Relaxed point defects in BaSrTi2O6 (I4mm)

Each is one defect in a periodic cell, named by the atoms that it adds and removes. Nearby atoms may have rearranged, and its site needn't be the most stable one. Unless it was free, the lattice is the bulk crystal's, which may come from another functional.

One Sr vacancy (Ba6O36Sr5Ti12), loosely relaxed in HSE06:
59
Lattice="2.7871 -8.3613 -4.0103 8.3613 -2.7871 4.0103 -2.7871 -8.3613 4.0103" pbc="T T T"
Ti 2.8 -11.353 -2.059
O 6.871 -9.786 -1.893
O 1.397 -4.123 -1.901
O 4.007 -9.721 -1.835
O 2.582 -9.476 -1.62
Sr 2.769 -14.02 -0.005
Ba 5.528 -11.158 0.005
Ba 5.555 -5.575 0.003
O 0.008 -13.898 0.119
O 5.569 -13.924 0.137
Ba -0.003 -11.173 0.056
O 5.643 -8.337 0.107
O 2.761 -5.53 0.098
O -0.038 -2.768 0.12
O 2.792 -11.433 0.151
O 8.392 -11.273 0.18
Ti 2.787 -11.181 1.921
Ti 0.046 -8.418 1.893
Ti 5.416 -8.344 1.888
Ti 2.746 -5.672 1.882
Ti 2.835 -16.623 1.979
O 1.415 -15.278 1.997
O 9.657 -15.198 2.026
Ti 0.014 -13.988 1.969
Ti 5.647 -13.895 1.959
Ti 8.238 -10.953 1.998
O 9.645 -9.672 1.974
Ti 8.338 -5.622 1.963
O 1.407 -4.203 2.045
Ti 5.509 -2.849 1.966
O 6.912 -15.355 2.103
O 4.157 -15.345 2.058
O 7.075 -12.599 2.085
O 1.366 -12.531 2.143
O 1.335 -9.796 2.091
O 4.199 -9.795 2.098
O 6.906 -9.782 2.055
O -1.407 -9.712 2.051
O 6.953 -6.968 2.096
O -1.404 -6.9 2.086
O 1.332 -6.929 2.138
O 4.193 -6.936 2.128
O 4.176 -4.206 2.087
O 6.94 -4.174 2.063
O 4.244 -12.527 2.174
Sr 0.013 -11.163 3.924
Sr 5.522 -5.614 3.905
Sr 5.585 -16.678 3.97
Sr 5.511 -11.189 4.047
Ba 2.753 -8.389 4.002
Ba 8.337 -8.386 4.003
O 5.572 -13.972 4.129
O 8.295 -11.159 4.061
O -0.016 -8.405 4.149
O 5.54 -8.389 4.125
O 2.757 -11.138 4.157
Ti 5.513 -8.425 5.954
O 4.132 -9.732 6.128
Ba 5.577 -11.146 8

One Sr vacancy (Ba6O36Sr5Ti12, charge -2), loosely relaxed in HSE06:
59
Lattice="2.7871 -8.3613 -4.0103 8.3613 -2.7871 4.0103 -2.7871 -8.3613 4.0103" pbc="T T T"
Ba 2.801 -8.357 -3.922
O 4.2 -9.81 -2.035
Ti 2.858 -11.112 -1.832
Ti 5.567 -8.332 -1.834
Ti 2.839 -5.575 -1.83
O 5.549 -13.927 -0.008
O 2.777 -11.241 0.001
O 8.343 -11.152 -0.031
O 5.658 -8.369 -0.02
O 2.776 -5.489 -0.002
Sr 2.822 -13.926 0.12
Ba 0.03 -11.132 0.085
Ba 5.579 -11.132 0.084
Sr 8.388 -8.346 0.113
Ba 0.037 -5.583 0.089
Ba 5.569 -5.581 0.077
Sr 2.818 -2.772 0.12
O 4.152 -15.362 2.003
O 1.419 -15.302 1.97
O 6.954 -15.338 2.006
O 9.72 -15.349 2.012
O 1.357 -12.585 2.013
O 4.145 -12.59 2.01
O 6.927 -12.571 2.021
O 9.685 -12.588 1.962
O 6.94 -9.75 2.022
O 9.69 -9.739 1.972
O 6.949 -7.004 2.024
O 9.722 -6.987 1.994
O 1.359 -4.166 2.026
O 4.136 -4.186 2.025
O 6.942 -4.201 2.018
O 4.155 -1.422 1.987
Ti 5.598 -13.902 2.123
Ti 2.82 -11.075 2.117
O 1.334 -9.815 2.097
O 4.194 -9.829 2.102
Ti 5.62 -8.362 2.126
Ti 0.08 -8.331 2.128
O 1.325 -6.939 2.107
O 4.194 -6.921 2.097
Ti 2.856 -5.613 2.121
Ti 8.405 -5.555 2.138
Ti 5.59 -2.761 2.133
Ti 8.464 -11.141 2.179
O 8.339 -16.73 3.976
O 5.561 -13.962 3.989
O 2.763 -11.185 3.992
O 8.27 -11.159 3.998
O -0.031 -8.377 3.974
O 5.579 -8.375 3.99
O 8.344 -5.588 3.982
Sr 5.592 -11.137 4.12
Ba 2.794 -8.358 4.073
Sr 5.599 -5.564 4.12
O 6.918 -12.563 6.022
O 4.158 -9.79 6.015
O 6.923 -9.784 6.014
Ti 5.621 -8.339 6.142

One Sr vacancy (Ba6O36Sr5Ti12, charge -1, atomic moments summing to 0.8 μB), loosely relaxed in HSE06:
59
Lattice="2.7871 -8.3613 -4.0103 8.3613 -2.7871 4.0103 -2.7871 -8.3613 4.0103" pbc="T T T"
Ba 2.791 -8.366 -3.922
O 4.217 -9.913 -2.063
O 1.436 -12.57 -1.973
Ti 2.718 -11.023 -1.798
Ti 5.603 -8.354 -1.831
Ti 2.841 -5.604 -1.817
O 2.759 -11.22 0.008
O 8.34 -11.163 -0.043
O 5.66 -8.388 -0.02
O 2.776 -5.508 0.007
Ba 0.001 -11.14 0.106
Ba 5.569 -11.143 0.081
Sr 8.401 -8.337 0.1
Ba 0.025 -5.577 0.066
Ba 5.584 -5.585 0.059
Sr 2.79 -13.956 0.178
O 4.152 -15.376 2.004
O 1.406 -15.326 1.977
O 6.992 -15.328 1.998
O 1.355 -12.586 2.022
O 4.149 -12.588 1.997
O 6.94 -12.557 2.024
O 9.683 -12.591 1.97
O 6.959 -9.759 2.014
O 9.679 -9.73 1.964
O 6.962 -7.006 1.999
O 9.725 -6.975 2.008
O 1.37 -4.155 2.021
O 4.106 -4.166 2.001
O 6.93 -4.192 1.998
Ti 5.619 -13.897 2.108
Ti 2.83 -11.083 2.113
O 1.343 -9.781 2.089
O 4.217 -9.827 2.111
Ti 5.624 -8.384 2.128
Ti 0.049 -8.348 2.135
O 1.318 -6.851 2.118
O 4.21 -6.939 2.084
Ti 2.889 -5.692 2.108
Ti 8.39 -5.58 2.146
Ti 5.575 -2.785 2.133
Ti 8.418 -11.099 2.189
O 8.352 -16.733 3.977
O 5.568 -13.952 3.973
O 2.769 -11.178 3.977
O 8.267 -11.139 3.991
O -0.029 -8.363 3.968
O 5.6 -8.363 3.979
O 2.8 -5.579 3.998
O 8.311 -5.585 3.967
Sr 5.57 -11.156 4.148
Sr 0.064 -11.126 4.051
Ba 2.8 -8.373 4.084
Sr 5.585 -5.582 4.122
O 6.937 -12.544 6.028
O 1.377 -9.773 5.985
O 4.17 -9.769 6.019
O 6.926 -9.78 6.01
Ti 5.613 -8.372 6.158

Ba in place of one Ti atom (Ba7O36Sr6Ti11, charge -2), loosely relaxed in r2SCAN:
60
Lattice="2.7871 -8.3613 -4.0103 8.3613 -2.7871 4.0103 -2.7871 -8.3613 4.0103" pbc="T T T"
Ti 2.798 -11.12 -1.968
O 4.315 -9.943 -2.038
Ti 5.563 -8.377 -2.005
Ba 2.65 -5.582 -2.002
O 7.033 -9.728 -1.922
O 1.503 -9.58 -1.871
O 4.131 -7.403 -1.631
O 0.397 -13.978 -0.292
Sr 2.887 -13.893 -0.042
O 8.251 -11.403 -0.026
O 2.803 -11.072 0.007
Ba 11.101 -11.144 0.043
O 0.146 -8.344 0.047
Ba 5.555 -11.16 0.073
Ba 0.036 -11.135 0.058
O 5.707 -8.439 0.136
Ba 5.548 -5.615 0.077
Ba -0.009 -5.532 0.056
O 5.563 -13.916 0.153
Sr 2.791 -8.441 0.205
Sr 2.853 -2.666 0.182
O 2.708 -5.85 0.36
O 9.108 -9.696 1.591
O 9.66 -15.176 1.907
O 1.859 -12.623 1.906
O -1.298 -6.906 1.876
O 4.077 -15.267 2.023
O 4.074 -9.623 2.013
Ti -0.057 -8.303 2.037
O 6.864 -4.217 2.01
O 4.059 -4.126 1.964
O 6.893 -15.418 2.115
Ti 5.568 -13.87 2.08
O 7.084 -12.707 2.081
Ti 8.334 -11.208 2.123
Ti 2.783 -11.1 2.132
O 1.288 -9.852 2.118
Ti 5.625 -8.429 2.061
O 7.074 -7.061 2.051
Ti 2.824 -5.597 2.119
Ti 8.331 -5.522 2.059
O 1.278 -4.258 2.105
Ti 5.56 -2.813 2.14
O 4.406 -12.414 2.193
O 1.393 -7.052 2.227
O 4.278 -6.895 2.198
O 6.704 -9.977 2.256
O -1.291 -11.943 2.42
Sr 5.412 -16.66 3.853
O 5.559 -8.367 4.04
O 5.58 -14.036 4.098
O 2.775 -11.134 4.056
Sr 5.494 -11.099 4.138
O -0.082 -8.368 4.076
Ba 2.796 -8.349 4.087
Sr 5.581 -5.602 4.058
O 8.19 -5.43 4.091
O 6.797 -12.296 5.933
Ti 5.557 -8.307 5.99
O 4.193 -9.816 6.09

Ba in place of one Ti atom (Ba7O36Sr6Ti11), loosely relaxed in r2SCAN:
60
Lattice="2.7871 -8.3613 -4.0103 8.3613 -2.7871 4.0103 -2.7871 -8.3613 4.0103" pbc="T T T"
Ba 2.789 -8.316 -3.96
O 4.215 -9.781 -2.036
O 1.455 -12.639 -1.877
O 7.026 -9.743 -1.93
Ti 5.505 -8.274 -1.935
O 1.419 -7.278 -1.855
Ba 2.389 -5.088 -1.938
Ti 2.832 -11.122 -1.825
O 0.933 -3.497 -0.675
Ba 0.079 -11.065 -0.093
Sr 8.182 -8.393 -0.143
Sr 2.807 -14.006 0.014
O 8.412 -11.143 -0.023
O 2.882 -10.994 -0.005
O 5.524 -8.336 0.006
Ba 5.521 -5.565 -0.027
O 5.461 -13.903 0.086
Ba 5.593 -11.118 0.075
Sr 2.785 -8.314 0.087
Ba -0.07 -5.71 0.167
O 2.879 -5.785 0.301
Sr 2.963 -2.568 0.308
O 1.78 -12.532 1.75
O 7.021 -15.301 1.842
O 1.484 -15.36 1.931
O 9.748 -12.714 1.904
O 7.104 -7.04 1.949
Ti 5.59 -13.909 1.97
O 7.013 -12.617 1.985
O 1.374 -9.801 2.021
O 7.01 -9.784 1.984
O 4.22 -9.692 2.037
O 1.398 -4.18 2.033
O 4.206 -15.334 2.061
Ti 2.819 -11.106 2.12
Ti 8.347 -11.135 2.056
Ti 0.001 -8.386 2.089
Ti 5.581 -8.304 2.074
O -1.389 -7.023 2.058
O 1.373 -7.029 2.086
Ti 2.799 -5.515 2.075
O 4.168 -4.165 2.091
Ti 5.596 -2.718 2.085
O 4.365 -12.471 2.22
O 4.304 -6.921 2.203
O 8.032 -16.8 3.765
O 2.686 -11.16 4.011
O 8.318 -11.216 4.025
Sr 5.613 -11.064 4.016
O 0.02 -8.433 4.015
O 5.667 -8.415 3.982
Ba 2.799 -8.34 4.029
O 8.238 -5.561 4.038
O 5.75 -14.162 4.075
Sr 5.537 -5.551 4.053
Ti 5.462 -13.803 5.869
O 4.134 -12.571 5.93
O 6.906 -12.547 5.946
O 4.191 -9.848 5.859
Ti 5.576 -8.321 6.015

Ba in place of one Ti atom (Ba7O36Sr6Ti11, charge -1, atomic moments summing to 0.9 μB), loosely relaxed in r2SCAN:
60
Lattice="2.7871 -8.3613 -4.0103 8.3613 -2.7871 4.0103 -2.7871 -8.3613 4.0103" pbc="T T T"
Ba 2.77 -8.309 -3.948
O 4.269 -9.876 -2.008
Ti 2.83 -11.14 -1.888
O 1.46 -9.687 -1.924
O 7.025 -9.743 -1.91
Ti 5.536 -8.316 -1.94
O 4.128 -7.226 -1.844
O 1.189 -3.588 -1.018
Sr 2.804 -13.99 -0.082
Sr 8.217 -8.398 -0.107
O 8.297 -11.332 -0.033
Ba 0.07 -11.097 -0.029
O 2.833 -11.059 -0.02
O 0.115 -8.367 0.02
Ba 5.556 -5.601 0.045
O 5.496 -13.913 0.139
Ba 5.56 -11.162 0.086
Sr 2.828 -8.42 0.102
O 5.609 -8.39 0.07
Ba -0.047 -5.609 0.09
O 2.775 -5.938 0.342
Sr 2.923 -2.582 0.289
O 9.357 -9.755 1.703
O 1.983 -12.653 1.797
O 6.928 -15.406 2
O 4.112 -15.292 2.043
Ti 5.568 -13.894 2.037
O 7.074 -12.702 2.038
O 4.095 -9.646 1.989
O 7.044 -7.071 2.019
O -1.323 -6.977 1.973
O 4.084 -4.156 1.995
O 6.871 -4.228 1.954
Ba -0.182 -13.594 2.068
Ti 8.346 -11.177 2.096
Ti 2.809 -11.098 2.147
O 1.282 -9.902 2.094
O 6.797 -9.919 2.128
Ti -0.026 -8.353 2.066
Ti 5.612 -8.371 2.067
Ti 2.821 -5.591 2.091
O 1.317 -4.249 2.059
Ti 5.569 -2.78 2.124
O 1.38 -7.075 2.183
O 4.286 -6.907 2.245
O 4.46 -12.426 2.295
O 8.528 -16.778 3.764
O 2.729 -11.143 4.042
O 5.59 -8.445 4.015
O 5.707 -14.2 4.141
Sr 5.569 -11.059 4.104
O -0.045 -8.413 4.062
Ba 2.785 -8.358 4.07
Sr 5.554 -5.589 4.08
O 8.103 -5.388 4.085
O 6.826 -12.406 5.873
Ti 5.498 -13.815 5.986
O 4.183 -9.838 6.033
Ti 5.565 -8.307 5.999
O 6.925 -6.906 5.959

Ba in place of one Ti atom (Ba7O36Sr6Ti11), loosely relaxed in HSE06:
60
Lattice="2.7871 -8.3613 -4.0103 8.3613 -2.7871 4.0103 -2.7871 -8.3613 4.0103" pbc="T T T"
Ba 2.79 -8.32 -3.961
O 4.224 -9.784 -2.029
O 1.449 -12.634 -1.894
O 7.034 -9.755 -1.938
Ti 5.498 -8.266 -1.943
O 1.395 -7.288 -1.859
Ti 2.828 -11.117 -1.818
O 0.941 -3.514 -0.691
Ba 0.071 -11.059 -0.092
Sr 2.797 -14.01 -0.001
O 8.408 -11.154 -0.021
O 2.876 -11.003 -0.017
O 5.541 -8.336 0.013
Ba 5.533 -5.562 -0.019
O 5.474 -13.9 0.093
Ba 5.592 -11.109 0.069
Sr 2.771 -8.318 0.085
Ba -0.086 -5.713 0.167
O 2.879 -5.786 0.306
O 7.014 -15.313 1.847
O 1.787 -12.526 1.762
O 9.765 -12.721 1.911
O 1.485 -15.373 1.954
Ti 5.581 -13.894 1.953
O 7.019 -12.624 1.994
Ti 8.336 -11.123 2.034
O 1.377 -9.802 2.032
O 7.009 -9.802 1.99
O 4.221 -9.69 2.031
O 7.099 -7.036 1.958
O 1.396 -4.189 2.043
O 4.206 -15.325 2.06
Ba -0.381 -13.47 2.062
Ti 2.806 -11.102 2.126
Ti -0.013 -8.379 2.067
Ti 5.561 -8.298 2.073
O -1.385 -7.027 2.057
O 1.369 -7.027 2.093
Ti 2.79 -5.501 2.059
O 4.162 -4.167 2.085
Ti 5.592 -2.712 2.082
O 4.371 -12.47 2.215
O 4.307 -6.928 2.2
O 8.067 -16.802 3.757
Sr 5.387 -16.734 3.85
O 2.696 -11.157 4.009
O 8.328 -11.218 4.046
Sr 5.613 -11.06 4.016
O 0.017 -8.425 4.03
O 5.661 -8.423 3.978
Ba 2.793 -8.334 4.025
O 8.282 -5.577 4.025
O 5.751 -14.155 4.095
Sr 5.542 -5.555 4.054
Sr 0.174 -10.908 4.307
Ti 5.457 -13.805 5.873
O 4.138 -12.575 5.938
O 4.183 -9.853 5.875
O 6.912 -12.544 5.961
Ti 5.566 -8.306 6.021

Ba in place of one Ti atom (Ba7O36Sr6Ti11, charge -1, atomic moments summing to 0.9 μB), loosely relaxed in HSE06:
60
Lattice="2.7871 -8.3613 -4.0103 8.3613 -2.7871 4.0103 -2.7871 -8.3613 4.0103" pbc="T T T"
Ba 2.77 -8.313 -3.956
O 4.27 -9.873 -2.003
Ti 5.532 -8.316 -1.955
Ti 2.834 -11.14 -1.87
O 7.029 -9.757 -1.907
O 1.457 -9.691 -1.928
O 4.154 -7.228 -1.846
O 1.183 -3.59 -1.038
Sr 2.796 -13.991 -0.09
Sr 8.202 -8.401 -0.104
O 8.303 -11.324 -0.04
Ba 0.064 -11.085 -0.038
O 2.834 -11.051 -0.032
O 0.109 -8.361 0.025
Ba 5.561 -5.604 0.044
O 5.487 -13.91 0.148
Ba 5.563 -11.159 0.085
Sr 2.832 -8.423 0.111
O 5.606 -8.393 0.086
Ba -0.057 -5.6 0.092
O 2.78 -5.923 0.346
Sr 2.904 -2.58 0.289
O 9.367 -9.765 1.725
O 1.979 -12.632 1.791
O 6.88 -4.227 1.949
O 6.94 -15.402 1.99
O 9.719 -15.268 1.962
Ti 5.563 -13.887 2.017
O 7.073 -12.7 2.038
O 4.103 -9.661 1.999
Ti -0.038 -8.34 2.043
O 7.026 -7.059 2.031
O -1.313 -6.978 1.982
O 4.088 -4.169 2.003
O 4.129 -15.305 2.068
Ba -0.165 -13.602 2.066
Ti 8.354 -11.176 2.091
O 1.291 -9.9 2.087
O 6.81 -9.91 2.121
Ti 5.606 -8.376 2.068
Ti 2.822 -5.598 2.08
O 1.318 -4.243 2.062
Ti 5.569 -2.777 2.126
Ti 2.791 -11.094 2.158
O 1.376 -7.074 2.182
O 4.273 -6.918 2.249
O 4.465 -12.443 2.302
O 8.496 -16.78 3.75
O 2.72 -11.153 4.035
O 5.595 -8.448 4.019
Sr 5.568 -11.052 4.093
O -0.038 -8.412 4.075
Ba 2.779 -8.36 4.069
Sr 5.558 -5.593 4.071
O 8.124 -5.394 4.081
O 5.719 -14.207 4.16
O 6.836 -12.398 5.881
Ti 5.496 -13.821 5.977
O 4.178 -9.844 6.025
Ti 5.546 -8.294 6.002

Ba in place of one Ti atom (Ba7O36Sr6Ti11, charge -2), loosely relaxed in HSE06:
60
Lattice="2.7871 -8.3613 -4.0103 8.3613 -2.7871 4.0103 -2.7871 -8.3613 4.0103" pbc="T T T"
Ti 2.795 -11.123 -1.982
O 4.314 -9.935 -2.025
Ti 5.562 -8.384 -2.028
Ba 2.653 -5.576 -1.997
O 7.037 -9.734 -1.918
O 1.497 -9.578 -1.865
O 4.159 -7.399 -1.635
O 0.359 -13.982 -0.293
Sr 2.866 -13.884 -0.066
O 8.252 -11.394 -0.029
O 2.81 -11.065 0.021
Ba 11.1 -11.146 0.033
Ba 5.546 -11.156 0.059
Ba 0.038 -11.134 0.054
O 0.152 -8.333 0.053
Ba 5.556 -5.613 0.074
Ba -0.023 -5.531 0.061
O 5.557 -13.914 0.162
Sr 2.805 -8.461 0.2
O 5.712 -8.431 0.164
Sr 2.845 -2.66 0.175
O 2.71 -5.86 0.371
O 9.123 -9.712 1.605
O 9.672 -15.175 1.92
O 1.871 -12.61 1.911
O -1.285 -6.907 1.897
O 4.093 -15.279 2.036
O 4.091 -9.623 2.028
Ti -0.066 -8.3 2.006
Ti 8.323 -5.533 2.029
O 6.871 -4.204 2.021
O 4.064 -4.131 1.967
O 6.899 -15.417 2.106
Ti 5.554 -13.87 2.056
O 7.073 -12.705 2.085
Ti 8.328 -11.211 2.104
Ti 2.773 -11.097 2.115
O 1.301 -9.853 2.116
Ti 5.617 -8.435 2.057
O 7.071 -7.039 2.073
Ti 2.817 -5.607 2.107
O 1.281 -4.255 2.102
Ti 5.552 -2.819 2.126
O 4.41 -12.42 2.191
O 1.393 -7.047 2.238
O 4.274 -6.892 2.214
O 6.717 -9.961 2.252
O -1.321 -11.957 2.421
Sr 5.407 -16.666 3.848
O 5.584 -14.036 4.111
O 2.774 -11.135 4.054
Sr 5.494 -11.101 4.123
O -0.08 -8.372 4.091
Ba 2.781 -8.36 4.074
O 5.565 -8.368 4.051
Sr 5.586 -5.605 4.052
O 8.209 -5.429 4.119
O 6.816 -12.292 5.94
Ti 5.54 -8.303 5.992
O 4.191 -9.814 6.087

Ba in place of one Sr atom (Ba7O36Sr5Ti12), loosely relaxed in r2SCAN:
60
Lattice="2.7871 -8.3613 -4.0103 8.3613 -2.7871 4.0103 -2.7871 -8.3613 4.0103" pbc="T T T"
Ba 2.781 -8.364 -3.985
Ti 2.784 -11.171 -2.044
O 1.385 -9.771 -1.953
O 4.199 -9.761 -1.958
O 1.381 -6.951 -1.961
O 4.203 -6.95 -1.957
O 1.407 -12.547 -1.935
O 6.989 -9.746 -1.929
O 1.407 -4.169 -1.925
Sr 2.777 -13.941 -0.008
Ba -0.008 -11.148 0.024
Ba 5.565 -11.135 0.03
Ba 2.785 -8.357 0.034
Ba 0.002 -5.575 0.038
Ba 5.571 -5.583 0.031
Sr 2.774 -2.793 -0.008
O 0.004 -13.921 0.088
O 5.581 -13.923 0.093
O 2.786 -11.19 0.099
O 8.352 -11.145 0.09
O -0.04 -8.362 0.105
O 5.628 -8.357 0.102
O 2.793 -5.528 0.099
O 0.007 -2.796 0.09
Ti 2.799 -16.735 1.969
Ti 0.001 -13.932 1.968
Ti 5.571 -13.937 1.978
Ti 2.78 -11.167 1.988
Ti 8.349 -11.154 1.966
Ti -0.026 -8.363 1.993
Ti 5.589 -8.367 1.994
Ti 2.781 -5.565 1.991
O 4.199 -15.332 2.072
O 6.971 -15.332 2.081
O 1.389 -12.535 2.088
O 4.188 -12.547 2.1
O 6.956 -12.53 2.076
O -1.395 -9.757 2.089
O 1.377 -9.777 2.108
O 4.2 -9.775 2.1
O 6.969 -9.763 2.095
O -1.388 -6.962 2.107
O 6.972 -6.965 2.091
O 1.379 -6.947 2.102
O 4.211 -6.944 2.112
O 1.398 -4.184 2.095
O 4.188 -4.174 2.09
O 6.962 -4.194 2.093
Sr 5.575 -16.727 3.997
Sr 5.571 -11.151 3.998
Ba 2.795 -8.364 4.031
Sr 5.577 -5.579 4.009
O 5.574 -13.939 4.106
O 2.792 -11.159 4.108
O 0.011 -8.361 4.101
O 5.585 -8.368 4.108
Ti 5.578 -13.943 5.992
Ti 2.791 -11.157 5.989
Ti 5.57 -8.365 5.992
O 4.182 -9.745 6.091

Ba in place of one Sr atom (Ba7O36Sr5Ti12, charge +2), loosely relaxed in r2SCAN:
60
Lattice="2.7871 -8.3613 -4.0103 8.3613 -2.7871 4.0103 -2.7871 -8.3613 4.0103" pbc="T T T"
Ba 2.77 -8.375 -3.971
Ti 2.778 -11.192 -2.056
O 1.371 -9.784 -1.963
O 4.189 -9.773 -1.96
O 6.974 -9.738 -1.916
O 1.38 -4.206 -1.95
Sr 2.785 -14.006 -0.06
Ba 2.79 -8.296 -0.092
Ba 0.019 -11.152 -0.006
Ba 5.569 -11.145 0.004
Ba 0.008 -5.579 0.014
Ba 5.576 -5.598 0.049
O 0.017 -13.922 0.069
O 5.549 -13.915 0.128
O 2.783 -11.392 0.076
O 8.329 -11.145 0.116
O -0.013 -8.384 0.142
O 5.576 -8.375 0.145
O 2.795 -5.567 0.104
O 0.017 -2.807 0.081
Sr 2.769 -2.837 0.095
Ti -0.054 -13.958 1.933
Ti 2.789 -11.447 1.936
Ti 2.794 -16.741 1.977
O 1.418 -15.296 2.007
Ti 5.593 -13.952 1.991
Ti 8.297 -11.17 1.961
O 9.681 -9.72 2.012
O 2.008 -9.644 2.043
O 3.541 -9.632 2.03
Ti -0.064 -8.217 2.013
Ti 5.688 -8.203 2.024
Ti 2.807 -5.556 1.98
O 1.406 -4.181 2.043
O 4.185 -15.32 2.111
O 6.974 -15.332 2.093
O 6.977 -12.569 2.077
O 1.301 -12.504 2.137
O -1.234 -9.83 2.125
O 6.785 -9.828 2.136
O -1.411 -7.001 2.084
O 6.991 -6.972 2.078
O 1.351 -6.935 2.123
O 4.221 -6.926 2.139
O 4.183 -4.18 2.107
O 7.019 -4.185 2.096
O 4.268 -12.503 2.161
Sr 5.571 -16.735 3.988
Sr 5.589 -5.512 4.011
O 5.611 -13.92 4.129
O 2.787 -11.199 4.135
Sr 5.583 -11.169 4.06
O 0.046 -8.41 4.077
O 5.526 -8.424 4.08
Ba 2.787 -8.3 4.142
Ti 5.681 -13.884 6
Ti 2.797 -11.152 5.974
Ti 5.523 -8.327 5.979
O 6.959 -7.017 6.012
O 4.18 -9.751 6.106

Ba in place of one Sr atom (Ba7O36Sr5Ti12, charge +2), loosely relaxed in HSE06:
60
Lattice="2.7871 -8.3613 -4.0103 8.3613 -2.7871 4.0103 -2.7871 -8.3613 4.0103" pbc="T T T"
Ti 2.776 -11.192 -2.08
O 1.377 -9.779 -1.953
O 4.197 -9.765 -1.958
O 6.979 -9.731 -1.916
O 1.393 -4.189 -1.931
Sr 2.778 -14.006 -0.081
Ba 2.787 -8.311 -0.092
Ba 11.122 -11.164 0.035
Ba 0.016 -11.149 -0.015
Ba 5.571 -11.137 -0.01
Ba 0.015 -5.571 0.003
Ba 5.581 -5.609 0.046
O 0.011 -13.919 0.084
O 2.786 -11.406 0.08
O 8.328 -11.14 0.139
O 2.802 -5.571 0.135
O 0.015 -2.805 0.099
Sr 2.762 -2.846 0.085
O 5.551 -13.911 0.153
O -0.01 -8.38 0.162
O 5.575 -8.377 0.167
Ti 2.785 -16.743 1.941
Ti -0.066 -13.966 1.907
Ti 2.774 -11.473 1.906
O 1.417 -15.3 2.013
Ti 5.587 -13.955 1.973
Ti 8.296 -11.181 1.951
O 2.008 -9.674 2.049
O 3.502 -9.658 2.04
O 9.697 -9.717 2.026
Ti -0.083 -8.206 1.992
Ti 5.694 -8.203 2.006
Ti 2.806 -5.554 1.967
O 1.41 -4.183 2.044
O 4.198 -15.315 2.118
O 6.98 -15.331 2.093
O 6.982 -12.558 2.086
O 1.306 -12.519 2.144
O -1.234 -9.819 2.135
O 6.798 -9.822 2.148
O -1.405 -6.995 2.086
O 6.992 -6.977 2.083
O 1.355 -6.936 2.128
O 4.188 -4.174 2.115
O 7.021 -4.184 2.104
O 4.271 -12.501 2.17
O 4.225 -6.926 2.151
Sr 5.568 -16.741 3.969
Sr 5.579 -11.165 4.044
Sr 5.585 -5.507 3.996
O 0.045 -8.4 4.091
O 5.527 -8.418 4.096
Ba 2.779 -8.298 4.128
O 5.62 -13.91 4.152
O 2.79 -11.203 4.156
Ti 5.682 -13.88 5.98
Ti 2.795 -11.155 5.953
Ti 5.517 -8.32 5.951
O 6.963 -7.011 6.019
O 4.181 -9.74 6.108

Ba in place of one Sr atom (Ba7O36Sr5Ti12), loosely relaxed in HSE06:
60
Lattice="2.7871 -8.3613 -4.0103 8.3613 -2.7871 4.0103 -2.7871 -8.3613 4.0103" pbc="T T T"
Ba 2.78 -8.366 -3.992
Ti 2.772 -11.172 -2.062
O 4.202 -9.759 -1.954
O 1.387 -6.948 -1.955
O 4.198 -6.949 -1.951
O 1.411 -12.548 -1.931
O 1.385 -9.764 -1.947
O 6.987 -9.739 -1.924
O 1.409 -4.161 -1.92
Sr 2.781 -13.944 -0.026
Ba -0.004 -11.149 0.011
Ba 5.567 -11.144 0.017
Ba 2.791 -8.363 0.022
Ba 0.007 -5.582 0.02
Ba 5.573 -5.586 0.018
O 0.007 -13.919 0.111
O 5.58 -13.926 0.119
O 2.79 -11.189 0.127
O 8.353 -11.141 0.114
O -0.035 -8.362 0.13
O 5.624 -8.358 0.127
O 2.793 -5.534 0.127
O 0.01 -2.797 0.115
Ti 2.789 -16.736 1.947
Ti -0.008 -13.932 1.949
Ti 8.339 -11.156 1.947
Ti 5.563 -13.944 1.96
Ti 2.777 -11.174 1.972
Ti -0.029 -8.369 1.976
Ti 5.585 -8.367 1.973
Ti 2.775 -5.564 1.974
O 4.202 -15.332 2.078
O 6.976 -15.331 2.086
O 1.393 -12.532 2.092
O 4.193 -12.544 2.106
O 6.961 -12.527 2.083
O -1.39 -9.754 2.099
O 1.383 -9.775 2.109
O 4.207 -9.768 2.103
O 6.968 -9.759 2.101
O -1.383 -6.961 2.112
O 6.978 -6.962 2.098
O 1.387 -6.944 2.102
O 4.208 -6.946 2.112
O 1.394 -4.181 2.099
O 4.19 -4.171 2.096
O 6.962 -4.187 2.099
Sr 5.57 -16.728 3.977
Sr -0.005 -11.158 3.982
Sr 5.57 -11.156 3.977
Ba 2.792 -8.366 4.019
Sr 5.569 -5.581 3.983
O 5.579 -13.935 4.131
O 2.797 -11.157 4.132
O 0.011 -8.359 4.122
O 5.589 -8.368 4.13
Ti 5.568 -13.944 5.972
Ti 2.777 -11.159 5.971
Ti 5.561 -8.372 5.972
O 4.184 -9.745 6.098
